Relaxed point defects in Cu2GeBeS4 (I-4)

Each is one defect in a periodic cell, named by the atoms that it adds and removes. Nearby atoms may have rearranged, and its site needn't be the most stable one. Unless it was free, the lattice is the bulk crystal's, which may come from another functional.

One S vacancy (Be8Cu16Ge8S31), relaxed in r2SCAN:
63
Lattice="-10.4195 0 0 0 -10.4195 0 15.6292 15.6292 10.0977" pbc="T T T"
Ge -2.639 -7.809 0.004
Cu -5.271 -5.256 0.009
Ge -7.837 -2.632 0.006
Ge -8.112 -8.101 0.224
S -6.674 -6.514 1.272
S -1.41 -6.408 1.273
S -3.853 -3.976 1.304
S 1.384 -3.994 1.312
S -1.409 -1.288 1.332
S -6.59 -1.236 1.287
S -3.828 1.242 1.328
Be 2.654 -5.257 2.477
Be -2.632 -5.206 2.52
Cu -0.018 -2.667 2.497
Cu -5.211 -2.599 2.523
Be -2.625 -0.02 2.509
Cu -5.257 2.619 2.48
Be 2.861 -0.341 2.829
Cu -0.27 2.833 2.754
S -1.367 -4.013 3.738
S 3.849 -4.008 3.717
S 1.315 -1.271 3.723
S -3.851 -1.225 3.736
S -1.336 1.165 3.7
S 3.862 1.184 3.737
S -3.865 3.976 3.713
S 1.375 3.978 3.723
Cu -2.572 2.597 5.01
Cu 2.609 2.586 5.049
Ge 5.222 5.214 5.039
Cu 2.607 7.795 5.049
Ge 0.008 -0.011 5.085
Ge 5.246 -0.001 5.085
Ge 0.008 5.201 5.059
Cu 7.816 7.801 5.057
S 1.222 1.357 6.38
S 6.463 1.369 6.369
S 3.999 3.848 6.352
S 9.201 3.845 6.363
S 1.218 6.561 6.377
S 6.424 6.559 6.373
S 3.992 9.06 6.354
S 9.201 9.054 6.373
Be 5.219 2.611 7.56
Be 10.413 2.617 7.581
Cu 2.624 5.21 7.585
Cu 7.851 5.243 7.579
Be 10.379 7.785 7.62
Be 5.25 7.873 7.582
Cu 2.611 10.406 7.577
Cu 7.836 10.404 7.601
S 6.48 3.841 8.766
S 11.669 3.826 8.78
S 3.963 6.65 8.769
S 9.131 6.64 8.811
S 6.501 8.997 8.767
S 11.654 9.034 8.775
S 3.974 11.805 8.764
S 9.173 11.818 8.784
Cu 4.925 4.998 9.841
Cu 5.246 10.388 10.031
Cu 10.416 5.259 10.051
Ge 13.005 12.989 10.079
